Relaxed crystal structures

TaBeSi (P63/mmc), relaxed in r2SCAN:
{"group": "P6_3/mmc", "cell": {"a": 3.658, "c": 6.57}, "sites": [["Ta", "2a", 0, 0, 0], ["Be", "2c", "1/3", "2/3", 0.25], ["Si", "2d", "1/3", "2/3", 0.75]]}

Ta4WSi3 (I4/mcm), relaxed in r2SCAN:
{"group": "I4/mcm", "cell": {"a": 9.895, "c": 5.047}, "sites": [["Ta", "16k", 0.0762, 0.2205, 0], ["W", "4b", 0, 0.5, 0.25], ["Si", "4a", 0, 0, 0.25], ["Si", "8h", 0.1638, 0.6638, 0]]}

Ta2Co3Si (R-3m), relaxed in r2SCAN:
{"group": "R-3m", "cell": {"a": 4.81, "c": 11.259}, "sites": [["Ta", "6c", 0, 0, 0.376], ["Co", "9d", 0.5, 0, 0.5], ["Si", "3a", 0, 0, 0]]}

TaFeSi (Pnma), no spin, relaxed in r2SCAN:
{"group": "Pnma", "cell": {"a": 6.153, "b": 3.725, "c": 6.889}, "sites": [["Ta", "4c", 0.0111, 0.25, 0.6907], ["Fe", "4c", 0.147, 0.25, 0.0671], ["Si", "4c", 0.7794, 0.25, 0.1113]]}

Ta3Co4Si2 (Cm), relaxed in r2SCAN:
{"group": "Cm", "cell": {"a": 8.29, "b": 4.802, "c": 11.718, "beta": 103.73}, "sites": [["Ta", "2a", 0.0407, 0, 0.1222], ["Ta", "2a", 0.7379, 0, 0.2089], ["Ta", "2a", 0.8254, 0, 0.4656], ["Ta", "2a", 0.1862, 0, 0.5492], ["Ta", "2a", 0.268, 0, 0.7949], ["Ta", "2a", 0.9627, 0, 0.8742], ["Si", "2a", 0.3946, 0, 0.1647], ["Si", "2a", 0.2638, 0, 0.3359], ["Si", "2a", 0.5106, 0, 0.5061], ["Si", "2a", 0.6154, 0, 0.8361], ["Co", "2a", 0.5007, 0, -0.0013], ["Co", "4b", 0.2511, 0.2496, 0.0025], ["Co", "4b", 0.524, 0.2501, 0.3352], ["Co", "2a", 0.7287, 0, 0.6725], ["Co", "4b", 0.4738, 0.2527, 0.6693]]}

Ta4Co5Si3 (C2/m), relaxed in r2SCAN:
{"group": "C2/m", "cell": {"a": 8.104, "b": 4.803, "c": 7.784, "beta": 91.57}, "sites": [["Ta", "4i", 0.3344, 0, 0.0665], ["Ta", "4i", 0.337, 0, 0.4406], ["Si", "2a", 0, 0, 0], ["Si", "4i", 0.828, 0, 0.2589], ["Co", "2c", 0, 0, 0.5], ["Co", "8j", 0.0854, 0.2495, 0.2454]]}
